Relaxed point defects in YNiSi2 (Cmcm)

Each is one defect in a periodic cell, named by the atoms that it adds and removes. Nearby atoms may have rearranged, and its site needn't be the most stable one. Unless it was free, the lattice is the bulk crystal's, which may come from another functional.

One Y vacancy (Ni18Si36Y17), relaxed in r2SCAN+rVV10:
71
Lattice="-5.9632 -8.1621 0 0 -16.3242 0 0 0 11.8527" pbc="T T T"
Si -4.033 -20.456 0.988
Si -1.986 -16.987 0.988
Y -3.95 -14.586 0.988
Si -1.93 -12.294 0.988
Ni -3.962 -11.076 0.988
Ni 0 -11.03 0.988
Si -3.977 -8.825 0.988
Si 0 -8.803 0.988
Y -2.013 -6.424 0.988
Si 0 -4.088 0.988
Ni -2.001 -2.914 0.988
Si -1.914 -15.651 2.927
Si 0 -12.295 2.905
Si -4.049 -7.489 2.927
Ni -3.963 -21.575 2.979
Y -3.988 -18.074 2.953
Ni -2 -13.412 2.979
Si -3.977 -12.238 2.961
Y -1.975 -9.912 2.953
Si 0 -7.503 2.963
Ni 0 -5.255 2.965
Si -1.986 -4.076 2.961
Y 0 -1.742 2.961
Si -3.973 -20.403 4.943
Si -1.992 -16.973 4.913
Y -3.973 -14.602 4.929
Y 0 -14.577 4.929
Si -1.99 -12.241 4.943
Ni -3.976 -11.066 4.939
Ni 0 -11.081 4.922
Si -3.971 -8.811 4.913
Si 0 -8.826 4.936
Y -1.99 -6.439 4.929
Si 0 -4.087 4.944
Ni -1.988 -2.904 4.939
Ni -3.976 -21.582 6.914
Y -3.979 -18.059 6.914
Si -1.99 -15.674 6.914
Ni -1.987 -13.42 6.914
Si -3.981 -12.242 6.914
Si 0 -12.236 6.914
Y -1.985 -9.897 6.914
Si -3.973 -7.511 6.914
Si 0 -7.511 6.914
Ni 0 -5.265 6.914
Si -1.983 -4.08 6.914
Y 0 -1.723 6.914
Si -3.973 -20.403 8.885
Si -1.992 -16.973 8.916
Y -3.973 -14.602 8.899
Y 0 -14.577 8.899
Si -1.99 -12.241 8.885
Ni -3.976 -11.066 8.889
Ni 0 -11.081 8.906
Si -3.971 -8.811 8.916
Si 0 -8.826 8.892
Y -1.99 -6.439 8.899
Si 0 -4.087 8.884
Ni -1.988 -2.904 8.889
Ni -3.963 -21.575 10.849
Ni -2 -13.412 10.849
Y -3.988 -18.074 10.875
Si -1.914 -15.651 10.901
Si 0 -12.295 10.923
Si -3.977 -12.238 10.867
Y -1.975 -9.912 10.875
Si -4.049 -7.489 10.901
Si 0 -7.503 10.865
Ni 0 -5.255 10.863
Si -1.986 -4.076 10.867
Y 0 -1.742 10.867

One Ni vacancy (Ni17Si36Y18), relaxed in r2SCAN+rVV10:
71
Lattice="-5.9632 -8.1621 0 0 -16.3242 0 0 0 11.8527" pbc="T T T"
Si -4.029 -20.385 0.988
Si -1.98 -16.994 0.988
Y 0 -14.655 0.988
Y -3.979 -14.591 0.988
Si -1.934 -12.222 0.988
Ni -3.947 -11.087 0.988
Si -3.983 -8.832 0.988
Si 0 -8.838 0.988
Y -1.985 -6.429 0.988
Si 0 -4.084 0.988
Ni -2.016 -2.925 0.988
Ni -3.999 -21.57 2.944
Ni -1.964 -13.408 2.944
Si 0 -12.216 2.91
Y -3.985 -18.058 2.951
Si -1.986 -15.666 2.956
Si -3.972 -12.25 2.968
Y -1.978 -9.896 2.951
Si -3.978 -7.504 2.956
Si 0 -7.495 2.951
Ni 0 -5.241 2.968
Si -1.991 -4.088 2.968
Y 0 -1.746 2.962
Si -3.978 -20.418 4.941
Si -1.991 -16.982 4.933
Y -3.972 -14.593 4.93
Y 0 -14.598 4.942
Si -1.985 -12.256 4.941
Ni -3.973 -11.07 4.941
Ni 0 -11.069 4.91
Si -3.972 -8.819 4.933
Si 0 -8.81 4.934
Y -1.991 -6.431 4.93
Si 0 -4.08 4.94
Ni -1.991 -2.908 4.941
Ni -3.979 -21.584 6.914
Y -3.978 -18.052 6.914
Si -1.991 -15.672 6.914
Ni -1.984 -13.422 6.914
Si -3.967 -12.239 6.914
Si 0 -12.232 6.914
Y -1.985 -9.89 6.914
Si -3.972 -7.51 6.914
Si 0 -7.503 6.914
Ni 0 -5.247 6.914
Si -1.997 -4.077 6.914
Y 0 -1.727 6.914
Si -3.978 -20.418 8.888
Si -1.991 -16.982 8.895
Y -3.972 -14.593 8.899
Y 0 -14.598 8.886
Si -1.985 -12.256 8.888
Ni -3.973 -11.07 8.888
Ni 0 -11.069 8.919
Si -3.972 -8.819 8.895
Si 0 -8.81 8.894
Y -1.991 -6.431 8.899
Si 0 -4.08 8.888
Ni -1.991 -2.908 8.888
Ni -3.999 -21.57 10.884
Y -3.985 -18.058 10.877
Si -1.986 -15.666 10.872
Ni -1.964 -13.408 10.884
Si -3.972 -12.25 10.86
Si 0 -12.216 10.918
Y -1.978 -9.896 10.877
Si -3.978 -7.504 10.872
Si 0 -7.495 10.877
Ni 0 -5.241 10.86
Si -1.991 -4.088 10.86
Y 0 -1.746 10.866

One Si vacancy (Ni18Si35Y18), relaxed in r2SCAN+rVV10:
71
Lattice="-5.9632 -8.1621 0 0 -16.3242 0 0 0 11.8527" pbc="T T T"
Si -3.943 -20.398 0.988
Si -2.018 -16.97 0.988
Y -3.982 -14.589 0.988
Y 0 -14.602 0.988
Si -2.02 -12.236 0.988
Ni 0 -11.205 0.988
Ni -3.983 -11.051 0.988
Si -3.945 -8.808 0.988
Y -1.981 -6.427 0.988
Si 0 -4.077 0.988
Ni -1.98 -2.888 0.988
Si 0 -7.577 2.94
Ni 0 -5.271 2.95
Ni -3.973 -21.58 2.963
Y -4.002 -18.063 2.968
Si -1.971 -15.663 2.96
Ni -1.99 -13.418 2.963
Si -3.978 -12.24 2.955
Si 0 -12.235 3.001
Y -1.961 -9.901 2.968
Si -3.992 -7.501 2.96
Si -1.985 -4.078 2.955
Y 0 -1.73 2.96
Si -3.984 -20.405 4.938
Si -1.998 -16.981 4.931
Y -3.989 -14.588 4.925
Y 0 -14.6 4.949
Si -1.98 -12.243 4.938
Ni -3.973 -11.07 4.932
Si -3.966 -8.819 4.931
Si 0 -8.79 4.948
Y -1.974 -6.426 4.925
Si 0 -4.08 4.929
Ni -1.99 -2.908 4.932
Ni 0 -11.049 4.961
Ni -3.972 -21.581 6.914
Y -3.971 -18.05 6.914
Si -1.989 -15.671 6.914
Ni -1.991 -13.419 6.914
Si -3.973 -12.233 6.914
Si 0 -12.242 6.914
Y -1.992 -9.888 6.914
Si -3.974 -7.508 6.914
Si 0 -7.491 6.914
Ni 0 -5.242 6.914
Si -1.99 -4.071 6.914
Y 0 -1.727 6.914
Si -3.984 -20.405 8.89
Si -1.998 -16.981 8.897
Y -3.989 -14.588 8.903
Y 0 -14.6 8.879
Si -1.98 -12.243 8.89
Ni -3.973 -11.07 8.897
Ni 0 -11.049 8.867
Si -3.966 -8.819 8.897
Si 0 -8.79 8.88
Y -1.974 -6.426 8.903
Si 0 -4.08 8.899
Ni -1.99 -2.908 8.897
Si 0 -12.235 10.827
Ni -3.973 -21.58 10.865
Y -4.002 -18.063 10.861
Si -1.971 -15.663 10.868
Ni -1.99 -13.418 10.865
Si -3.978 -12.24 10.873
Y -1.961 -9.901 10.861
Si 0 -7.577 10.888
Si -3.992 -7.501 10.868
Ni 0 -5.271 10.879
Si -1.985 -4.078 10.873
Y 0 -1.73 10.868
